Relaxed structures: amorphous B61Mg39 oxide

A learned potential made each cell by melting and quenching, and DFT then relaxed it at 0 K.

A cell of the glass, with its volume free (B26Mg17O56), relaxed in r2SCAN+rVV10:
99
Lattice="10.105 0 0 0 10.105 0 0 0 10.105" pbc="T T T"
O 3.28 5.754 0.032
O 5.656 6.286 0.398
Mg 4.976 9.255 0.416
B 5.964 2.227 0.491
B 0.299 3.234 0.709
O 5.083 1.162 0.772
B 4.455 5.811 0.766
B 7.882 8.368 0.798
O 5.305 3.336 0.962
B 4.131 2.413 1.081
O 9.24 2.868 1.263
O 6.73 8.703 1.343
O 1.309 3.863 1.471
O 8.959 7.782 1.487
O 1.965 7.589 1.679
Mg 2.213 5.678 1.993
O 4.251 5.64 2.15
O 4.206 8.507 2.126
B 2.849 8.6 2.13
O 3.524 2.469 2.313
Mg 5.787 7.102 2.296
B 8.765 6.879 2.561
O 2.137 9.658 2.627
Mg 0.398 8.719 2.659
B 1.562 3.366 2.812
Mg 9.147 1.94 3.034
O 7.598 6.432 2.976
O 10 6.728 3.218
O 9.121 10.027 3.221
O 0.994 2.242 3.282
Mg 4.286 4.092 3.296
O 7.16 1.132 3.368
Mg 2.748 1.133 3.469
O 2.232 4.3 3.556
B 7.828 9.955 3.66
B 5.935 1.6 3.809
O 5.845 3.006 3.967
O 4.877 0.849 4.212
O 5.413 7.154 4.329
O 7.191 9.012 4.352
O 9.792 4.759 4.545
B 10.083 6.157 4.58
Mg 5.221 9.078 4.658
B 4.24 6.674 4.815
Mg 7.277 7 4.902
O 3.961 5.403 5.01
O 8.878 2.699 5.122
O 1.378 6.412 5.084
B 1.975 7.65 5.141
O 3.339 7.755 5.093
O 1.192 8.766 5.188
B 9.923 3.667 5.335
O 2.483 0.699 5.399
B 5.95 3.314 5.385
O 9.161 6.919 5.403
Mg 2.238 4.617 5.602
O 6.59 4.583 5.584
B 1.432 10.047 5.729
O 4.598 3.181 6.018
O 6.732 2.22 6.068
Mg 4.197 1.138 6.23
B 8.087 2.535 6.24
O 0.773 3.428 6.24
O 5.16 9.537 6.586
O 0.5 0.342 6.662
B 6.298 5.306 6.715
B 9.424 7.182 6.738
O 6.825 6.522 6.909
B 4.315 4.046 7.115
O 9.276 8.466 7.16
O 8.485 2.652 7.527
O 3.042 4.194 7.503
O 9.825 6.166 7.515
Mg 0.369 2.07 7.735
O 5.405 4.744 7.652
B 5.806 9.198 7.723
B 0.045 9.466 7.689
O 7.061 9.972 7.949
Mg 6.553 1.772 8.018
O 4.558 1.648 8.163
O 1.241 8.916 8.378
O 2.292 0.998 8.48
O 9.337 0.178 8.622
O 5.484 8.377 8.715
B 8.164 9.549 8.676
B 3.444 1.743 8.907
B 9.694 5.883 8.889
Mg 6.694 6.725 8.928
B 2.242 9.756 8.878
Mg 2.179 4.364 9.306
O 8.455 5.472 9.32
O 0.463 3.192 9.434
O 8.095 8.442 9.516
Mg 8.439 3.506 9.553
O 0.759 5.931 9.588
O 3.094 9.186 9.728
O 7.041 2.2 9.812
Mg 2.075 7.394 9.764
O 3.232 2.555 9.996

A cell of the glass, with its volume free (B26Mg17O56), relaxed in r2SCAN+rVV10:
99
Lattice="10.4413 0 0 0 10.4413 0 0 0 10.4413" pbc="T T T"
O 1.852 0.751 0.191
O 3.175 5.518 0.455
O 0.83 6.063 0.615
B 1.381 1.979 0.653
Mg 9.209 7.391 0.732
Mg 10.091 4.351 0.816
O 7.155 0.233 0.861
O 3.995 1.494 1.11
O 7.502 8.352 1.102
O 5.078 6.937 1.23
Mg 5.971 1.662 1.315
O 8.65 5.551 1.398
O 2.061 8.615 1.515
B 3.932 5.917 1.574
B 7.345 9.575 1.63
O 1.931 2.357 1.896
B 5.788 6.071 2.04
B 3.291 2.115 2.115
O 4.95 4.943 2.111
O 9.834 3.217 2.417
Mg 1.235 6.929 2.371
B 2.302 9.468 2.422
O 9.95 7.762 2.511
B 8.15 5.647 2.649
O 6.482 2.724 2.837
O 6.875 6.258 2.796
O 3.161 6.377 2.752
B 9.531 2.043 2.959
O 7.271 9.776 3.029
O 10.232 0.887 3.066
O 3.666 2.41 3.366
O 2.515 10.221 3.39
Mg 1.671 1.5 3.705
O 1.299 5.378 3.655
Mg 5.039 3.721 3.781
B 2.61 5.581 3.794
B 9.748 7.964 3.802
O 8.684 5.344 3.861
O 8.468 2.066 3.982
B 7.123 2.352 3.951
Mg 10.273 4.261 4.107
B 7.734 9.286 4.202
O 8.448 8.056 4.346
O 0.452 8.071 4.597
Mg 9.401 0.596 4.878
O 3.339 5.151 4.877
O 0.675 2.512 4.967
O 5.672 5.208 4.992
O 6.407 2.325 5.145
Mg 7.361 6.334 5.094
O 7.727 10.063 5.297
B 4.508 5.599 5.51
B 0.892 8.954 5.586
O 0.146 10.026 5.943
O 2.141 8.71 6.12
B 0.301 2.839 6.211
O 10.102 4.135 6.245
B 7.029 2.111 6.409
B 8.71 4.176 6.512
O 6.444 7.64 6.496
O 8.137 2.94 6.619
O 8.107 5.357 6.662
O 4.402 6.308 6.703
Mg 6.975 9.564 7.05
O 6.705 1.168 7.277
O 0.409 2.132 7.339
B 5.557 6.975 7.26
B 2.542 9.296 7.316
O 3.92 9.308 7.586
Mg 10.435 0.268 7.843
O 1.654 9.788 8.187
O 8.668 9.78 8.321
O 2.498 4.178 8.464
Mg 7.839 5.833 8.512
O 5.643 6.72 8.617
Mg 0.637 3.553 8.657
Mg 3.757 5.815 8.691
B 4.542 9.741 8.75
B 3.459 3.306 8.877
O 4.741 3.943 8.881
O 5.897 9.559 8.853
B 9.051 8.717 9.139
O 3.296 2.016 9.219
O 7.088 4.085 9.15
O 9.359 4.481 9.207
O 8.265 7.557 9.215
Mg 7.276 0.775 9.303
B 5.918 3.344 9.332
B 8.404 3.453 9.276
O 8.643 2.176 9.402
O 2.32 7.12 9.425
O 5.96 2.168 9.916
O 3.816 10.164 9.851
Mg 6.317 7.965 10.049
O 10.125 8.782 9.971
Mg 1.665 9.065 9.993
B 3.28 1.003 10.234
O 0.688 2.875 10.434
B 2.034 6.258 10.425

A cell of the glass, with its volume free (B26Mg16O55), relaxed in r2SCAN+rVV10:
97
Lattice="10.1728 0 0 0 10.1728 0 0 0 10.1728" pbc="T T T"
B 9.927 4.262 0.083
O 3.316 1.768 0.29
Mg 1.298 1.864 0.323
O 0.085 5.52 0.334
B 1.411 8.999 0.287
O 2.915 6.154 0.405
O 4.151 9.515 0.354
O 6.307 1.78 0.569
O 1.872 0.034 0.802
O 8.92 3.579 0.824
B 3.292 0.385 0.955
O 6.333 4.018 1.231
B 4.847 8.604 1.197
O 6.191 8.731 1.154
O 0.916 8.133 1.262
Mg 7.521 0.342 1.43
B 5.864 2.691 1.459
O 7.224 6.184 1.523
B 3.241 6.651 1.615
O 9.028 9.352 1.749
B 9.309 2.614 1.809
O 4.177 7.607 1.874
O 0.491 2.487 2.001
B 9.958 8.457 2.036
B 6.835 5.026 2.058
Mg 0.445 5.953 2.216
O 3.639 0.569 2.317
O 8.343 1.899 2.399
O 5.032 2.542 2.519
Mg 7.67 7.898 2.502
O 2.495 6.116 2.672
B 3.938 1.774 2.887
O 9.695 7.51 3
O 6.885 4.825 3.465
O 6.926 9.89 3.485
Mg 1.245 1.956 3.845
O 3.15 2.3 3.848
O 9.842 5.203 3.882
B 2.858 6.077 4.052
O 6.575 7.643 4.089
Mg 8.317 0.991 4.171
B 6.26 8.959 4.226
O 0.029 0.523 4.262
B 7.242 3.781 4.32
O 4.023 5.476 4.45
B 9.806 4.009 4.532
O 8.487 3.382 4.644
O 6.145 3.136 4.89
Mg 5.862 6.109 4.946
Mg 0.006 6.888 4.906
O 0.672 3.352 5.014
O 1.994 6.574 4.964
Mg 4.094 3.449 5.089
O 5.224 9.292 5.103
B 0.298 9.833 5.268
O 9.447 8.8 5.426
B 6.148 1.944 5.684
O 7.26 1.23 5.836
O 4.859 1.725 6.128
O 1.319 9.829 6.099
B 4.628 8.837 6.214
O 6.875 5.561 6.456
Mg 2.995 5.998 6.557
O 4.627 7.45 6.662
O 3.994 4.339 6.839
B 9.411 8.34 6.755
O 9.905 7.123 6.986
O 4.014 9.684 7.057
B 4.607 0.876 7.326
B 6.958 4.926 7.609
O 8.849 9.25 7.647
Mg 7.707 0.823 7.695
Mg 1.917 10.169 7.849
O 6.092 3.771 7.895
B 4.71 3.882 7.875
B 5.128 7.287 8.01
O 5.766 0.805 8.093
O 3.421 1.407 8.109
O 2.189 6.161 8.322
O 8.632 2.396 8.387
O 6.14 7.975 8.522
O 0.586 1.246 8.716
B 9.936 2.317 8.69
O 7.673 5.176 8.751
O 4.511 6.353 8.833
Mg 0.382 6.886 8.909
B 8.568 9.003 9.032
O 4.134 3.46 9.079
B 3.665 2.198 9.201
B 3.166 6.221 9.224
O 1.449 8.684 9.17
O 0.413 3.452 9.343
Mg 5.894 9.741 9.502
Mg 7.281 3.322 9.589
O 8.876 7.822 9.575
O 7.863 10.042 9.562
Mg 7.273 6.755 9.786

A cell of the glass, with its volume free (B26Mg17O56), relaxed in r2SCAN+rVV10:
99
Lattice="10.1645 0 0 0 10.1645 0 0 0 10.1645" pbc="T T T"
O 3.169 5.165 0.23
O 4.607 7.052 0.156
B 4.163 4.191 0.427
O 2.274 7.435 0.45
B 5.123 8.324 0.442
O 6.694 1.048 0.527
B 9.079 6.275 0.509
O 2.14 0.583 0.582
B 7.578 2.024 0.637
O 8.898 4.987 0.639
B 3.372 6.557 0.819
B 0.959 7.371 0.825
Mg 9.898 3.358 0.864
Mg 6.94 4.576 0.954
O 8.179 7.207 1.033
O 5.002 4.226 1.479
O 0.309 8.622 1.588
O 4.84 9.003 1.582
O 7.729 2.883 1.683
Mg 6.547 9.95 1.963
Mg 1.124 0.157 2.095
O 0.652 6.561 2.09
B 7.332 6.993 2.101
O 0.204 1.851 2.19
O 1.15 3.962 2.185
O 3.498 6.492 2.328
O 6.796 5.84 2.461
B 1.199 2.682 2.575
B 0.143 7.725 2.619
O 7.065 8.175 2.803
Mg 3.692 8.397 2.999
Mg 1.916 5.45 3.093
Mg 4.982 5.406 3.152
O 5.898 1.071 3.305
O 2.298 2.136 3.292
O 8.413 0.295 3.377
Mg 7.603 2.07 3.437
O 2.014 9.372 3.637
O 9.779 7.773 3.874
B 4.791 1.122 4.003
B 3.106 2.933 4.059
B 6.577 8.204 4.1
O 2.87 4.217 4.349
O 4.066 10.142 4.284
O 4.3 2.356 4.535
O 5.444 7.532 4.459
B 8.419 9.888 4.574
B 2.644 10.135 4.569
O 1.374 6.391 4.8
B 0.169 6.959 4.872
O 7.276 9.006 4.943
O 7.04 2.943 5.058
O 5.066 5.316 5.21
O 7.208 6.331 5.615
B 5.729 6.474 5.599
O 2.228 0.555 5.705
O 9.104 10.114 5.722
B 7.795 3.446 6.025
Mg 5.257 3.488 6.008
O 9.157 3.568 5.991
O 9.524 6.794 6.003
Mg 2.518 5.211 6.074
B 8.159 6.936 6.345
Mg 0.585 0.202 6.699
O 5.265 7.085 6.916
Mg 7.494 9.486 6.874
B 9.831 4.278 6.969
O 0.975 4.361 7.024
B 4.72 8.37 6.961
O 3.344 8.558 6.989
O 5.47 9.493 7.058
Mg 3.632 0.542 7.206
O 7.082 3.867 7.17
B 2.174 7.904 7.442
O 4.844 2.133 7.534
O 3.631 4.155 7.504
O 7.992 7.609 7.539
O 1.04 8.658 7.542
O 2.089 6.565 7.674
O 9.024 4.96 7.95
Mg 10.095 7.065 7.993
O 9.983 1.457 8.149
B 7.655 4.68 8.143
O 7.689 0.73 8.16
B 4.236 3.159 8.229
O 2.098 1.303 8.427
B 8.674 1.461 8.661
Mg 2.077 4.766 8.738
Mg 6.241 7.019 8.746
B 0.987 2.06 8.759
Mg 5.833 0.412 9.024
O 6.882 5.206 9.107
O 3.93 0.091 9.165
O 0.988 3.181 9.464
B 2.781 0.6 9.618
O 4.32 3.201 9.618
O 8.52 2.293 9.769
O 6.137 8.692 9.751
O 0.009 6.861 9.968

A cell of the glass, with its volume free (B26Mg16O55), relaxed in r2SCAN+rVV10:
97
Lattice="10.356 0 0 0 10.356 0 0 0 10.356" pbc="T T T"
O 6.729 5.787 0.017
B 8.094 1.691 0.312
B 3.386 6.447 0.296
Mg 1.268 7.918 0.303
O 4.393 5.605 0.508
O 3.391 7.833 0.562
O 1.047 10.004 0.657
O 8.625 0.582 0.897
O 7.702 2.83 0.938
B 5.725 5.895 0.876
O 4.487 2.528 1.053
O 2.399 1.43 1.192
Mg 9.515 9.154 1.16
B 1.303 0.598 1.579
B 3.401 2.122 1.845
O 0.411 7.798 2.025
Mg 6.174 2.906 2.065
O 5.83 6.181 2.218
O 4.96 9.601 2.589
O 0.604 0.874 2.714
O 6.662 1.099 2.762
Mg 8.674 1.093 2.768
O 7.452 7.825 2.879
B 5.7 0.318 3.146
B 6.329 7.05 3.109
O 3.399 2.356 3.175
B 0.697 7.297 3.243
O 0.965 5.902 3.353
O 8.838 9.602 3.496
O 8.384 3.916 3.769
B 4.304 9.646 3.825
O 6.014 3.642 3.85
B 7.939 8.68 3.854
Mg 1.574 2.185 3.95
O 0.408 3.762 4.203
B 7.142 4.201 4.344
O 5.688 7.158 4.316
O 5.012 0.398 4.408
B 0.516 5.19 4.418
O 0.69 8.045 4.364
O 3.387 8.849 4.358
O 9.333 1.805 4.478
B 9.437 3.36 4.54
Mg 0.225 9.908 4.508
Mg 4.757 2.492 4.884
O 1.635 0.714 5.215
O 7.403 8.582 5.169
O 7.191 5.041 5.431
B 6.205 7.827 5.397
O 0.088 5.638 5.601
B 8.726 2 5.725
B 3.091 8.859 5.736
B 2.731 0.915 5.986
O 9.082 3.28 6.047
O 3.24 2.165 6.14
O 7.901 1.1 6.247
Mg 0.63 7.448 6.256
O 2.68 7.774 6.401
O 10.105 9.323 6.437
O 3.429 10.068 6.393
O 5.863 2.33 6.573
O 5.037 4.889 6.567
B 6.382 5.001 6.582
O 5.587 7.825 6.58
B 6.573 1.243 6.856
Mg 9.165 5.144 7.112
Mg 3.955 6.447 7.14
Mg 8.06 9.483 7.056
O 6.323 0.1 7.513
Mg 4.239 3.29 7.629
B 0.219 9.98 7.567
O 7.134 5.229 7.715
Mg 4.767 9.439 7.77
O 10.018 6.819 7.872
O 2.924 5.031 8.086
O 1.414 10.091 8.072
O 9.42 0.181 8.219
O 8.025 8.024 8.365
Mg 6.563 6.867 8.707
B 9.308 7.614 8.743
O 9.304 4.135 8.84
B 9.348 1.333 8.899
O 4.718 7.656 8.927
B 2.104 5.025 9.132
O 0.12 2.057 9.221
O 3.502 2.176 9.172
B 0.057 3.475 9.18
O 8.09 1.777 9.259
O 5.524 3.316 9.385
Mg 2.268 0.683 9.534
O 1.244 4.049 9.482
Mg 7.374 3.99 9.465
O 3.836 9.751 9.528
B 4.019 8.473 9.821
B 4.506 2.645 9.935
O 9.834 8.057 9.913
O 2.18 6.095 10.096

A cell of the glass, with its volume free (B26Mg17O56), relaxed in r2SCAN+rVV10:
99
Lattice="10.3912 0 0 0 10.3912 0 0 0 10.3912" pbc="T T T"
O 1.766 0.477 0.102
O 9.217 0.194 0.201
B 7.585 6.606 0.201
O 8.945 6.536 0.525
O 4.377 10.349 0.634
B 2.818 4.855 0.845
O 0.354 8.017 0.879
Mg 7.065 2.198 0.958
B 9.417 7.747 0.952
B 8.263 10.008 1.027
O 5.639 4.535 1.17
Mg 10.332 1.512 1.312
O 6.727 6.592 1.279
O 8.444 8.65 1.386
O 7.22 0.286 1.517
B 4.753 3.485 1.507
O 3.393 3.782 1.471
O 1.735 5.54 1.509
B 5.587 5.848 1.521
O 5.313 2.313 1.761
O 8.767 2.601 1.76
Mg 2.707 10.291 1.805
O 3.159 8.346 1.995
O 4.526 6.453 2.096
Mg 5.389 0.229 2.282
B 9.136 3.753 2.341
O 0.135 3.962 2.307
B 4.403 7.881 2.278
B 0.676 5.21 2.429
O 0.794 0.238 2.539
Mg 1.51 7.611 2.503
O 5.461 8.603 2.714
O 8.259 4.683 2.799
O 0.255 6.241 3.145
Mg 7.185 7.721 3.07
O 3.742 0.585 3.277
B 0.561 9.954 3.689
O 1.128 8.763 4.011
B 7.773 5.034 4.052
O 8.762 8.415 4.081
O 7.011 6.147 4.241
B 3.53 0.985 4.543
O 9.963 0.041 4.636
B 8.807 9.636 4.64
Mg 10.329 7.298 4.814
O 2.133 1.235 4.899
O 1.766 3.628 5.081
O 8.052 4.289 5.145
O 7.662 10.128 5.24
O 4.444 1.089 5.516
B 1.661 2.346 5.596
O 1.109 5.893 5.684
B 1.755 4.726 5.944
Mg 6.859 5.553 6.325
Mg 1 0.047 6.439
B 7.495 0.257 6.502
Mg 8.291 3.119 6.55
O 5.041 8.347 6.507
O 10.322 8.26 6.6
O 1.021 2.052 6.757
O 4.994 5.95 6.906
B 4.405 7.146 6.919
B 6.334 8.577 6.933
O 8.149 1.283 7.023
Mg 4.38 10.303 6.974
O 7.2 7.568 7.068
O 2.349 4.552 7.188
O 2.56 9.677 7.307
O 6.555 9.912 7.264
Mg 1.234 6.86 7.367
O 6.684 3.798 7.481
O 3.176 7.304 7.486
O 8.603 5.916 7.653
B 9.774 8.852 7.698
O 9.536 3.76 7.882
O 10.137 10.143 8.046
B 9.592 5.093 8.147
Mg 1.066 3.44 8.203
Mg 3.922 4.94 8.245
B 8.049 7.139 8.221
B 2.793 8.643 8.241
B 6.372 3.109 8.572
O 8.968 8.19 8.607
O 0.346 5.593 8.734
O 4.481 0.827 8.819
Mg 9.009 1.401 8.852
O 4.895 3.18 8.877
B 4.059 2.106 9.031
O 1.625 8.154 8.963
O 3.964 8.93 9.11
O 2.719 2.389 9.269
O 7.157 6.798 9.344
O 7.182 2.409 9.414
B 4.247 10.101 9.745
B 1.665 1.644 9.836
O 0.443 2.26 9.754
Mg 0.466 9.502 9.851
O 3.027 5.343 9.998
Mg 1.364 6.578 10.104
